Relaxed structures: Fm-3m PbTe(111) on P-421m BaS3(101)

6 cells of PbTe(111) on 2 of BaS3(101), with [1-21] along [10-1]; the film is strained by +0.8% and −0.5% in the plane and −0.1% along its normal. The learned potential PET-MAD placed the film on the substrate, for up to three pairs of terminations. DFT then relaxed up to 6 Å on each side of the interface, with the rest of the substrate held and the rest of the film rigid, and the same atoms of each slab alone.

The interface (24 Ba, 36 Pb, 72 S and 36 Te atoms), relaxed in r2SCAN+rVV10:
168
Lattice="0 8.0323 0 -13.7377 0 0 0 0 57.6" pbc="T T F"
S -9.108 2.552 6.812
S -2.24 2.552 6.812
Ba -10.295 7.825 7.645
Ba -3.426 7.825 7.645
S -11.452 4.747 8.079
S -4.583 4.747 8.079
S -13.682 7.42 8.111
S -6.813 7.42 8.111
S -8.08 5.816 8.389
S -1.211 5.816 8.389
S -10.237 3.094 8.457
S -3.368 3.094 8.457
Ba -6.928 2.901 9.139
Ba -0.059 2.901 9.139
S -12.546 7.954 9.772
S -5.677 7.954 9.772
S -9.065 0.553 10.464
S -2.197 0.553 10.464
Ba -10.315 5.653 10.991
Ba -3.446 5.653 10.991
S -11.548 2.691 11.699
S -4.679 2.691 11.699
S -6.878 5.264 11.725
S -0.009 5.264 11.725
S -10.327 1.046 12.04
S -3.458 1.046 12.04
S -8.1 3.614 12.049
S -1.231 3.614 12.049
Ba -6.869 0.601 12.769
Ba 0 0.601 12.769
S -12.507 5.719 13.325
S -5.638 5.719 13.325
S -9.072 6.453 13.993
S -2.204 6.453 13.993
Ba -10.303 3.538 14.549
Ba -3.434 3.538 14.549
S -11.534 0.525 15.269
S -4.665 0.525 15.269
S -6.869 3.091 15.288
S 0 3.091 15.288
S -8.1 1.456 15.61
S -1.231 1.456 15.61
S -10.303 6.923 15.591
S -3.434 6.923 15.591
Ba -6.869 6.475 16.329
Ba 0 6.475 16.329
S -12.507 3.561 16.886
S -5.638 3.561 16.886
S -9.072 4.294 17.553
S -2.204 4.294 17.553
Ba -10.303 1.38 18.11
Ba -3.434 1.38 18.11
S -6.869 0.932 18.848
S 0 0.932 18.848
S -11.534 6.399 18.829
S -4.665 6.399 18.829
S -10.303 4.765 19.151
S -3.434 4.765 19.151
S -8.1 7.33 19.17
S -1.231 7.33 19.17
Ba -6.869 4.317 19.89
Ba 0 4.317 19.89
S -12.507 1.403 20.447
S -5.638 1.403 20.447
S -9.072 2.136 21.114
S -2.204 2.136 21.114
Ba -10.303 7.254 21.67
Ba -3.434 7.254 21.67
S -11.557 4.236 22.383
S -4.666 4.242 22.397
S -6.861 6.805 22.4
S -0.001 6.811 22.418
S -10.32 2.599 22.707
S -3.439 2.597 22.716
S -8.109 5.167 22.68
S -1.242 5.165 22.725
Ba -6.846 2.132 23.43
Ba -0.002 2.142 23.501
S -12.515 7.306 24.018
S -5.619 7.267 24.009
S -9.067 7.989 24.682
S -2.219 7.978 24.731
Ba -10.322 5.034 25.174
Ba -3.459 5.002 25.225
S -6.885 4.722 25.717
S -13.68 4.883 25.854
S -11.559 2.001 26.069
S -4.66 2.052 26.132
S -8.106 3.084 26.161
S -10.208 0.444 26.349
S -3.406 0.414 26.369
S -1.09 3.208 26.411
Ba -6.885 0.003 26.981
Ba -0.237 0.162 27.298
S -5.76 5.184 27.435
S -12.434 5.562 27.371
Pb -12.103 3.183 29.029
Pb -3.059 3.204 28.989
Pb -7.392 3.297 29.162
Te -2.851 0.479 30.259
Te -12.102 0.392 30.423
Te -9.819 4.638 30.403
Te -7.483 0.47 30.451
Te -0.724 4.534 30.513
Te -5.147 4.573 30.769
Pb -9.825 1.823 32.192
Pb -5.168 1.756 32.243
Pb -0.641 1.777 32.16
Pb -12.122 5.875 32.452
Pb -7.512 5.898 32.519
Pb -2.847 5.861 32.535
Te -12.078 3.183 34.219
Te -7.495 3.167 34.196
Te -2.909 3.187 34.242
Te -9.818 7.225 34.213
Te -5.218 7.189 34.257
Te -0.604 7.219 34.258
Pb -12.077 0.517 36.098
Pb -7.498 0.517 36.098
Pb -2.919 0.517 36.098
Pb -9.787 4.533 36.098
Pb -5.208 4.533 36.098
Pb -0.629 4.533 36.098
Te -9.787 1.855 37.974
Te -5.208 1.855 37.974
Te -0.629 1.855 37.974
Te -12.077 5.872 37.974
Te -7.498 5.872 37.974
Te -2.919 5.872 37.974
Pb -12.077 3.194 39.85
Pb -7.498 3.194 39.85
Pb -2.919 3.194 39.85
Pb -9.787 7.21 39.85
Pb -5.208 7.21 39.85
Pb -0.629 7.21 39.85
Te -12.077 0.517 41.726
Te -7.498 0.517 41.726
Te -2.919 0.517 41.726
Te -9.787 4.533 41.726
Te -5.208 4.533 41.726
Te -0.629 4.533 41.726
Pb -9.787 1.855 43.602
Pb -5.208 1.855 43.602
Pb -0.629 1.855 43.602
Pb -12.077 5.872 43.602
Pb -7.498 5.872 43.602
Pb -2.919 5.872 43.602
Te -12.077 3.194 45.477
Te -7.498 3.194 45.477
Te -2.919 3.194 45.477
Te -9.787 7.21 45.477
Te -5.208 7.21 45.477
Te -0.629 7.21 45.477
Pb -9.78 4.586 47.207
Pb -5.2 4.586 47.207
Pb -0.621 4.586 47.207
Pb -12.077 0.604 47.528
Pb -7.498 0.604 47.528
Pb -2.919 0.604 47.528
Te -9.792 1.853 49.283
Te -5.213 1.853 49.283
Te -0.634 1.853 49.283
Te -12.07 5.922 49.303
Te -7.491 5.922 49.303
Te -2.912 5.922 49.303
Pb -9.777 7.331 50.773
Pb -5.198 7.331 50.773
Pb -0.618 7.331 50.773

The strained slab of Fm-3m PbTe(111) alone (36 Pb and 36 Te atoms), relaxed in r2SCAN+rVV10:
72
Lattice="0 8.0323 0 -13.7377 0 0 0 0 35.84" pbc="T T F"
Pb -12.077 3.027 7.108
Pb -7.497 3.027 7.109
Pb -2.918 3.028 7.109
Te -9.787 4.49 8.498
Te -5.208 4.49 8.498
Te -0.628 4.49 8.498
Te -12.075 0.449 8.552
Te -7.496 0.449 8.552
Te -2.917 0.449 8.552
Pb -9.785 1.748 10.277
Pb -5.206 1.748 10.277
Pb -0.627 1.748 10.277
Pb -12.076 5.797 10.584
Pb -7.496 5.797 10.583
Pb -2.917 5.797 10.583
Te -12.076 3.178 12.329
Te -7.497 3.178 12.328
Te -2.917 3.179 12.329
Te -9.786 7.171 12.286
Te -5.207 7.171 12.286
Te -0.628 7.171 12.286
Pb -12.076 0.498 14.18
Pb -7.496 0.498 14.18
Pb -2.917 0.498 14.18
Pb -9.786 4.514 14.18
Pb -5.207 4.514 14.18
Pb -0.628 4.514 14.18
Te -9.786 1.837 16.056
Te -5.207 1.837 16.056
Te -0.628 1.837 16.056
Te -12.076 5.853 16.056
Te -7.496 5.853 16.056
Te -2.917 5.853 16.056
Pb -12.076 3.175 17.932
Pb -7.496 3.175 17.932
Pb -2.917 3.175 17.932
Pb -9.786 7.192 17.932
Pb -5.207 7.192 17.932
Pb -0.628 7.192 17.932
Te -12.076 0.498 19.808
Te -7.496 0.498 19.808
Te -2.917 0.498 19.808
Te -9.786 4.514 19.808
Te -5.207 4.514 19.808
Te -0.628 4.514 19.808
Pb -9.786 1.837 21.683
Pb -5.207 1.837 21.683
Pb -0.628 1.837 21.683
Pb -12.076 5.853 21.683
Pb -7.496 5.853 21.683
Pb -2.917 5.853 21.683
Te -12.076 3.175 23.559
Te -7.496 3.175 23.559
Te -2.917 3.175 23.559
Te -9.786 7.192 23.559
Te -5.207 7.192 23.559
Te -0.628 7.192 23.559
Pb -9.778 4.568 25.289
Pb -5.199 4.568 25.289
Pb -0.62 4.568 25.289
Pb -12.076 0.586 25.61
Pb -7.496 0.586 25.61
Pb -2.917 0.586 25.61
Te -9.791 1.834 27.365
Te -5.212 1.834 27.365
Te -0.632 1.834 27.365
Te -12.069 5.903 27.385
Te -7.49 5.903 27.385
Te -2.911 5.903 27.385
Pb -9.775 7.313 28.855
Pb -5.196 7.313 28.855
Pb -0.617 7.313 28.855
